Relaxed structures from a DFT study of the aqueous cleavage of the Si-C bond of SiF3-CH3 (a cluster model of a low-k organosilicate) by HF2⁻; 6 further explicit waters

They can include metastable forms and fragments. Learned potentials proposed many of the starting structures.

The reactants' complex (1 C, 5 F, 16 H, 6 O and 1 Si atoms, charge -1, singlet), relaxed in B3LYP-D4 in a continuum of water:
29
pbc="F F F"
F 3.188 3.288 -2.36
Si 2.614 2.252 -1.283
F 2.142 3.161 -0.056
F 1.275 1.678 -1.939
C 3.822 0.975 -0.835
F -2.767 0.154 1.885
F -0.926 -0.844 2.812
O -3.199 -1.591 -0.112
O 0.653 -1.507 -0.874
O -0.952 -2.934 0.943
O -1.56 -0.074 -1.838
O -1.244 1.788 0.237
O 0.98 0.359 1.167
H 4.726 1.446 -0.42
H 3.395 0.294 -0.085
H 4.101 0.395 -1.729
H -1.832 -0.353 2.383
H -3.184 -0.939 0.629
H -4.118 -1.886 -0.19
H 0.168 -2.12 -0.276
H -0.072 -1.013 -1.325
H -1.793 -2.644 0.529
H -0.852 -2.309 1.691
H -2.224 -0.646 -1.397
H -1.45 0.67 -1.199
H -0.384 1.415 0.542
H -1.893 1.336 0.816
H 0.966 -0.298 0.431
H 0.42 -0.055 1.854

The products' complex (1 C, 5 F, 16 H, 6 O and 1 Si atoms, charge -1, singlet), relaxed in B3LYP-D4 in a continuum of water:
29
pbc="F F F"
F -2.247 0.995 -0.542
Si -1.03 1.616 -1.548
F -1.152 3.055 -0.742
F -2.016 1.398 -2.838
C -1.129 -2.402 -2.517
F 0.121 2.316 -2.563
F 3.549 -0.73 0.715
O 2.126 1.167 0.572
O -1.486 2.983 2.062
O 0.068 0.479 -1.058
O 1.767 -2.781 0.897
O 0.329 0.931 2.546
O -0.473 -1.242 0.982
H -1.488 -3.312 -3.02
H -1.929 -1.99 -1.885
H -0.837 -1.655 -3.268
H -1.275 -1.784 1.007
H 1.487 0.987 -0.164
H 1.533 1.154 1.38
H -0.321 1.66 2.411
H 1.943 -3.27 1.715
H -0.26 -2.646 -1.889
H -0.251 -0.168 -0.38
H 2.469 -2.092 0.856
H -1.435 3.101 1.095
H -0.078 0.146 2.116
H 2.919 0.127 0.652
H -1.194 3.831 2.431
H 0.29 -1.876 0.979

An intermediate (1 C, 5 F, 16 H, 6 O and 1 Si atoms, charge -1, singlet), relaxed in B3LYP-D4 in a continuum of water:
29
pbc="F F F"
F 3.945 -0.683 -0.732
Si 2.313 -0.638 -0.586
F 1.513 -1.774 -1.492
F 2.234 0.392 -1.982
C 1.471 0.613 0.501
F -2.331 1.155 0.701
F 2.402 -1.82 0.673
O -2.045 -0.209 -1.262
O -1.062 -2.51 -0.647
O -0.328 1.317 -2.479
O -0.092 -2.339 1.883
O -0.968 3.111 -0.481
O -1.266 -0.025 2.796
H 1.701 1.642 0.194
H 1.731 0.479 1.56
H 0.382 0.48 0.409
H -1.658 -1.123 -1.004
H -1.339 0.298 -1.796
H -2.194 0.364 -0.373
H -0.793 -2.484 0.311
H -0.208 -2.49 -1.116
H -0.446 2.05 -1.825
H 0.596 1.015 -2.363
H 0.822 -2.14 1.6
H -0.456 -1.486 2.228
H -1.465 2.434 0.045
H -0.198 3.335 0.062
H -0.608 0.586 3.159
H -1.653 0.45 2.014

An intermediate (1 C, 5 F, 16 H, 6 O and 1 Si atoms, charge -1, singlet), relaxed in B3LYP-D4 in a continuum of water:
29
pbc="F F F"
F -1.725 0.138 1.367
Si -1.746 1.399 0.142
F -1.611 2.484 -1.186
F -0.127 1.858 0.666
C -2.607 2.676 1.269
F -0.898 0.209 -0.908
F -3.208 0.745 -0.479
O -0.397 -2.437 -0.562
O 2.134 -2.775 -1.376
O 1.19 1.021 -2.331
O 1.834 0.202 1.362
O -0.005 -1.723 2.112
O 2.826 -0.353 -0.899
H -1.947 3.529 1.499
H -3.509 3.088 0.786
H -2.925 2.24 2.231
H 1.166 -2.709 -1.134
H 2.605 -1.336 -1.108
H -0.271 -2.446 0.41
H 2.155 -2.985 -2.322
H 0.35 0.784 -1.865
H 2.238 0.2 -1.531
H 1.082 0.702 -3.241
H 1.119 0.845 1.125
H 1.337 -0.57 1.719
H -0.703 -1.043 1.947
H -0.183 -2.088 2.992
H 2.451 -0.155 0.057
H -0.624 -1.498 -0.742
